Relaxed point defects in PrCsO2 (P63/mmc)

Each is one defect in a periodic cell, named by the atoms that it adds and removes. Nearby atoms may have rearranged, and its site needn't be the most stable one. Unless it was free, the lattice is the bulk crystal's, which may come from another functional.

Pr in place of one O atom (Cs14O27Pr15, charge +2, atomic moments summing to 0.3 μB), loosely relaxed in r2SCAN:
56
Lattice="7.4394 6.4427 0 -1.8598 9.664 0 0 0 13.8179" pbc="T T T"
Pr 2 3.229 0.051
Pr 0.006 6.641 0.078
Pr 5.477 9.68 0.054
O 1.813 5.407 1.043
O 5.616 11.867 1.08
O 0.012 2.362 1.205
O 3.749 8.649 1.151
O 1.872 11.87 1.151
O 5.481 5.381 1.253
O 0.099 8.607 1.321
Pr 7.418 6.546 1.519
Cs 0.029 4.322 3.409
Cs 3.728 10.833 3.426
Cs 3.75 4.415 3.453
Cs 1.821 7.581 3.481
Cs 5.359 7.707 3.73
Cs 0.212 10.907 3.733
Cs 5.579 13.814 3.724
O -0.013 2.239 5.7
O 5.572 5.437 5.702
O 1.864 5.456 5.661
O 0.016 8.679 5.699
O 3.7 8.7 5.729
O 1.89 11.896 5.722
O 5.56 11.871 5.716
Pr 0.003 0.081 6.87
Pr 1.863 3.327 6.851
Pr 0.014 6.517 6.861
Pr 3.7 6.521 6.879
Pr 1.877 9.753 6.911
Pr 5.564 9.764 6.882
Pr 3.712 12.953 6.897
O 0.015 4.411 8.038
O 3.685 4.378 8.044
O 1.867 7.568 8.044
O 5.573 7.594 8.049
O 0 10.841 8.05
O 3.723 10.826 8.093
O 5.592 14.038 8.051
Cs 0.003 2.414 9.976
Cs 5.381 5.359 10.046
Cs 0.211 8.566 10.069
Cs 1.872 5.456 10.303
Cs 3.779 8.693 10.339
Cs 1.837 11.867 10.338
Cs 5.531 11.958 10.264
Pr -0.004 0.091 12.279
O 5.455 7.653 12.5
O 0.13 10.856 12.524
O 5.609 13.923 12.495
O 3.742 4.355 12.642
O 1.825 7.597 12.656
O 3.719 10.786 12.667
Pr 3.684 6.482 13.767
Pr 1.896 9.724 13.779
Pr 3.758 12.945 13.767

Pr in place of one O atom (Cs14O27Pr15, charge +4, atomic moments summing to 0.6 μB), relaxed in r2SCAN:
56
Lattice="7.4394 6.4427 0 -1.8598 9.664 0 0 0 13.8179" pbc="T T T"
Pr 2.078 3.185 0.045
Pr -0.011 6.698 0.111
Pr 5.379 9.623 0.06
O -0.008 2.161 0.88
O 1.775 5.366 0.945
O 5.756 5.558 0.867
O 5.645 11.823 0.998
O 3.699 8.618 1.125
O 1.907 11.885 1.134
O 0.041 8.673 1.258
Pr 0.041 0.138 1.843
Cs 0.062 4.289 3.42
Cs 3.732 10.841 3.408
Cs 3.788 4.475 3.47
Cs 1.795 7.597 3.509
Cs 5.308 7.752 3.844
Cs 5.595 13.756 3.831
Cs 0.297 10.967 3.869
O -0.003 2.259 5.669
O 1.869 5.448 5.667
O 5.557 5.441 5.663
O 0.037 8.665 5.696
O 3.686 8.709 5.748
O 5.581 11.869 5.727
O 1.897 11.91 5.755
Pr 0.005 0.081 6.831
Pr 1.859 3.337 6.898
Pr 0.025 6.518 6.904
Pr 3.702 6.521 6.909
Pr 5.576 9.776 6.909
Pr 3.705 12.96 6.922
Pr 1.882 9.744 6.966
O 5.606 7.587 8.041
O 0.017 4.387 8.108
O 3.695 4.406 8.092
O 1.861 7.56 8.096
O -0.038 10.834 8.052
O 3.739 10.844 8.103
O 5.59 14.047 8.051
Cs -0.009 2.272 10.008
Cs 5.491 5.406 10.066
Cs 0.059 8.626 10.125
Cs 5.548 11.897 10.223
Cs 1.856 5.456 10.263
Cs 3.701 8.696 10.276
Cs 1.84 11.878 10.297
O 5.393 7.71 12.394
O 0.067 10.844 12.502
O 5.661 13.923 12.455
O 3.736 4.317 12.62
O 1.794 7.59 12.643
O 3.72 10.778 12.64
Pr 7.323 6.56 12.713
Pr 3.637 6.468 13.68
Pr 1.872 9.732 13.706
Pr 3.809 12.929 13.683

Pr in place of one Cs atom (Cs13O28Pr15, charge +2), loosely relaxed in r2SCAN:
56
Lattice="7.4394 6.4427 0 -1.8598 9.664 0 0 0 13.8179" pbc="T T T"
Pr 1.923 3.176 0.025
Pr -1.832 9.627 0.019
O 3.776 8.559 1.048
O 0.032 2.124 1.145
O 1.903 5.346 1.087
O 5.61 5.401 1.108
O 0.057 8.559 1.074
O 1.87 11.733 1.097
O 5.694 11.746 1.079
Cs 1.853 7.504 3.438
Cs 3.731 10.749 3.418
Cs 0.007 4.287 3.496
Cs 3.702 4.282 3.541
Cs 5.577 7.527 3.483
Cs 5.582 13.987 3.538
Cs -0.012 10.747 3.573
O 3.652 8.632 5.674
O 5.541 11.833 5.695
O -0.006 2.149 5.799
O 1.808 5.349 5.762
O 5.568 5.416 5.75
O -0.046 8.688 5.81
O 1.755 11.808 5.812
Pr 1.946 9.616 6.843
Pr 3.689 6.429 6.922
Pr -0.047 6.48 6.91
Pr 5.579 9.695 6.947
Pr 3.689 12.902 6.911
Pr 1.783 3.247 7.043
Pr 7.37 6.494 7.051
O 3.703 4.328 8.099
O 1.836 7.546 8.068
O 5.484 7.562 8.148
O 3.688 10.746 8.074
O 5.535 13.958 8.107
O -0.086 4.359 8.162
O 1.328 1.382 8.722
Cs 5.601 5.323 10.318
Cs 1.914 5.367 10.314
Cs 0.031 8.522 10.304
Cs 3.732 8.593 10.289
Cs 1.941 11.816 10.312
Cs 5.579 11.808 10.311
Pr 0.146 2.068 10.824
O 5.966 7.624 12.244
O 0.092 3.914 12.25
O -0.19 10.861 12.315
O 3.765 4.255 12.646
O 1.908 7.475 12.602
O 3.773 10.713 12.627
O 5.624 13.942 12.644
Pr 3.688 6.343 13.788
Pr 0.027 6.515 13.778
Pr 1.989 9.609 13.754
Pr 5.639 9.65 13.778
Pr 3.769 12.854 13.786
